Relaxed structures: P63/mmc BN(0001) on C2/c MgGeO3(110)

6 cells of BN(0001) on 1 of MgGeO3(110), with [1-210] along [001]; the film is strained by +4.8% and −2.5% in the plane and +0.7% along its normal. The learned potential PET-MAD placed the film on the substrate, for up to three pairs of terminations. DFT then relaxed up to 6 Å on each side of the interface, with the rest of the substrate held and the rest of the film rigid, and the same atoms of each slab alone.

The interface (36 B, 12 Ge, 12 Mg, 36 N and 36 O atoms), relaxed in r2SCAN+rVV10:
132
Lattice="5.1453 0 0 -0.8669 6.4606 0 0 0 51.84" pbc="T T F"
O 3.57 6.324 6.736
Mg 3.734 1.532 7.394
O 2.981 3.426 7.367
Ge 3.656 4.982 7.759
O 2.014 1.024 8.096
O 0.236 4.701 8.344
Mg 1.354 2.863 8.523
O 4.753 1.97 9.029
Ge 1.077 6.108 9.121
O 2.767 5.46 9.32
O 2.296 2.823 10.337
Ge 3.988 2.24 10.533
O 0.363 6.398 10.655
O -0.29 3.661 11.211
Mg 3.811 5.563 11.278
O 3.886 0.991 11.731
Ge 1.397 3.405 11.782
O 2.15 4.865 12.193
Mg 2.125 0.201 12.49
O 1.306 2.096 12.916
O -0.495 5.879 13.243
Mg 4.698 1.313 13.669
O 3.806 3.11 13.966
O 2.944 0.516 14.407
Ge -0.589 4.582 14.402
Mg 2.125 2.398 14.819
O 1.113 4.308 14.957
O 0.444 1.504 15.48
Ge 1.983 5.743 15.634
O 3.685 5.173 15.874
O 3.138 2.424 16.735
Ge 4.84 1.853 16.975
O 1.233 6.092 17.129
O 0.565 3.288 17.651
Mg -0.447 5.199 17.789
O 4.746 0.62 18.202
Ge 2.267 3.015 18.207
O 3.017 4.487 18.642
Mg 2.125 6.283 18.939
O 2.173 1.718 19.366
O 0.371 5.5 19.692
Mg 0.419 0.935 20.119
O 4.648 2.717 20.377
Ge 0.259 4.177 20.809
O 3.796 0.134 20.886
Mg 2.997 2.022 21.312
O 1.941 3.918 21.403
O 1.302 1.182 21.953
Ge 2.817 5.339 22.077
O -0.636 4.75 22.266
O 4.034 2.119 23.261
Ge 0.576 1.468 23.48
O 2.066 5.604 23.593
Mg 0.31 4.727 24.082
O 1.412 2.883 24.255
O 0.507 0.102 24.523
Ge 3.14 2.599 24.811
O 3.84 4.132 25.231
Mg 3.077 6.026 25.254
O 3.203 1.251 25.832
N 2.162 5.102 28.346
B 0.628 1.501 28.43
B 3.198 1.502 28.395
N 0.736 2.945 28.379
N 3.308 2.946 28.408
B 2.055 3.652 28.38
B 4.624 3.653 28.384
N -0.41 5.098 28.399
B 0.904 5.817 28.411
B 3.485 5.815 28.425
N 1.878 0.79 28.459
N 4.457 0.79 28.45
B 1.798 0.75 31.701
B 4.37 0.75 31.701
N 0.544 1.461 31.703
N 3.117 1.461 31.705
B 0.651 2.902 31.701
B 3.224 2.903 31.7
N 1.97 3.615 31.699
N 4.543 3.615 31.7
B -0.495 5.056 31.699
B 2.078 5.056 31.7
N 0.824 5.768 31.699
N 3.396 5.768 31.698
N 1.886 0.786 34.964
N 4.459 0.786 34.964
B 0.631 1.498 34.964
B 3.204 1.498 34.964
N 0.739 2.939 34.964
N 3.312 2.939 34.964
B 2.058 3.651 34.964
B 4.63 3.651 34.964
N -0.407 5.093 34.964
N 2.166 5.093 34.964
B 0.911 5.805 34.964
B 3.484 5.805 34.964
B 1.877 0.783 38.224
B 4.45 0.783 38.224
N 0.623 1.495 38.224
N 3.195 1.495 38.224
B 0.731 2.936 38.224
B 3.303 2.936 38.224
N 2.049 3.648 38.224
N 4.621 3.648 38.224
B -0.416 5.09 38.224
B 2.157 5.09 38.224
N 0.902 5.802 38.224
N 3.475 5.802 38.224
N 1.909 0.788 41.596
N 4.482 0.788 41.596
B 0.655 1.5 41.596
B 3.228 1.5 41.596
N 0.762 2.942 41.596
N 3.335 2.942 41.596
B 2.081 3.654 41.596
B 4.654 3.654 41.596
N -0.384 5.095 41.596
N 2.189 5.095 41.596
B 0.935 5.807 41.596
B 3.507 5.807 41.596
B 1.863 0.762 44.965
B 4.436 0.762 44.965
N 0.61 1.474 44.964
N 3.182 1.474 44.964
B 0.717 2.915 44.965
B 3.29 2.915 44.965
N 2.036 3.628 44.964
N 4.608 3.628 44.964
B -0.429 5.069 44.965
B 2.143 5.069 44.965
N 0.889 5.781 44.964
N 3.462 5.781 44.964

The slab of C2/c MgGeO3(110) alone (12 Ge, 12 Mg and 36 O atoms), relaxed in r2SCAN+rVV10:
60
Lattice="5.1453 0 0 -0.8669 6.4606 0 0 0 33.6" pbc="T T F"
O 3.57 6.324 7.238
Mg 3.734 1.532 7.897
O 2.981 3.426 7.869
Ge 3.656 4.982 8.261
O 2.014 1.024 8.598
O 0.236 4.701 8.847
Mg 1.354 2.863 9.026
O 4.753 1.97 9.532
Ge 1.077 6.108 9.623
O 2.767 5.46 9.823
O 2.296 2.823 10.839
Ge 3.988 2.24 11.035
O 0.363 6.398 11.157
O -0.29 3.661 11.714
Mg 3.811 5.563 11.78
O 3.886 0.991 12.233
Ge 1.397 3.405 12.285
O 2.15 4.865 12.696
Mg 2.125 0.201 12.992
O 1.306 2.096 13.419
O -0.495 5.879 13.745
Mg 4.698 1.313 14.172
O 3.806 3.11 14.468
O 2.944 0.516 14.909
Ge -0.589 4.582 14.904
Mg 2.125 2.398 15.322
O 1.113 4.308 15.46
O 0.444 1.504 15.982
Ge 1.983 5.743 16.136
O 3.685 5.173 16.376
O 3.138 2.424 17.237
Ge 4.84 1.853 17.477
O 1.233 6.092 17.631
O 0.565 3.288 18.153
Mg -0.447 5.199 18.292
O 4.746 0.62 18.704
Ge 2.267 3.015 18.709
O 3.017 4.487 19.145
Mg 2.125 6.283 19.442
O 2.173 1.718 19.868
O 0.371 5.5 20.195
Mg 0.419 0.935 20.621
O 4.645 2.715 20.873
Ge 0.259 4.173 21.306
O 3.798 0.136 21.383
Mg 2.999 2.023 21.818
O 1.943 3.916 21.898
O 1.302 1.194 22.449
Ge 2.818 5.337 22.569
O -0.637 4.746 22.761
O 4.039 2.125 23.78
Ge 0.585 1.476 23.98
O 2.059 5.61 24.078
Mg 0.308 4.721 24.576
O 1.424 2.881 24.765
O 0.518 0.099 25.005
Ge 3.15 2.598 25.345
O 3.828 4.151 25.736
Mg 3.079 6.052 25.716
O 3.235 1.256 26.372

The strained slab of P63/mmc BN(0001) alone (36 B and 36 N atoms), relaxed in r2SCAN+rVV10:
72
Lattice="5.1453 0 0 -0.8669 6.4606 0 0 0 30.24" pbc="T T F"
N 1.896 0.764 6.752
N 4.468 0.765 6.753
B 0.643 1.476 6.753
B 3.215 1.477 6.753
N 0.75 2.918 6.752
N 3.322 2.918 6.753
B 2.069 3.63 6.753
B 4.641 3.63 6.753
N -0.397 5.072 6.752
N 2.175 5.072 6.752
B 0.922 5.784 6.753
B 3.495 5.784 6.752
B 1.819 0.738 10.107
B 4.392 0.738 10.107
N 0.565 1.45 10.107
N 3.138 1.45 10.107
B 0.673 2.892 10.107
B 3.246 2.892 10.107
N 1.991 3.604 10.107
N 4.564 3.604 10.107
B -0.474 5.045 10.107
B 2.099 5.045 10.107
N 0.845 5.757 10.107
N 3.417 5.757 10.107
N 1.842 0.751 13.487
N 4.415 0.751 13.487
B 0.588 1.463 13.487
B 3.16 1.463 13.487
N 0.695 2.905 13.487
N 3.268 2.905 13.487
B 2.014 3.617 13.487
B 4.586 3.617 13.487
N -0.451 5.058 13.487
N 2.122 5.058 13.487
B 0.867 5.77 13.487
B 3.44 5.77 13.487
B 1.833 0.748 16.747
B 4.406 0.748 16.747
N 0.579 1.46 16.747
N 3.151 1.46 16.747
B 0.686 2.901 16.747
B 3.259 2.901 16.747
N 2.005 3.613 16.747
N 4.577 3.613 16.747
B -0.46 5.055 16.747
B 2.113 5.055 16.747
N 0.858 5.767 16.747
N 3.431 5.767 16.747
N 1.865 0.754 20.119
N 4.438 0.754 20.119
B 0.611 1.466 20.12
B 3.184 1.466 20.12
N 0.718 2.907 20.119
N 3.291 2.907 20.119
B 2.037 3.619 20.12
B 4.61 3.619 20.12
N -0.428 5.061 20.119
N 2.145 5.061 20.119
B 0.89 5.772 20.12
B 3.463 5.772 20.12
B 1.819 0.727 23.488
B 4.392 0.727 23.488
N 0.565 1.439 23.487
N 3.138 1.439 23.487
B 0.673 2.88 23.488
B 3.246 2.88 23.488
N 1.992 3.593 23.487
N 4.564 3.593 23.487
B -0.473 5.034 23.488
B 2.099 5.034 23.488
N 0.845 5.746 23.487
N 3.418 5.746 23.487
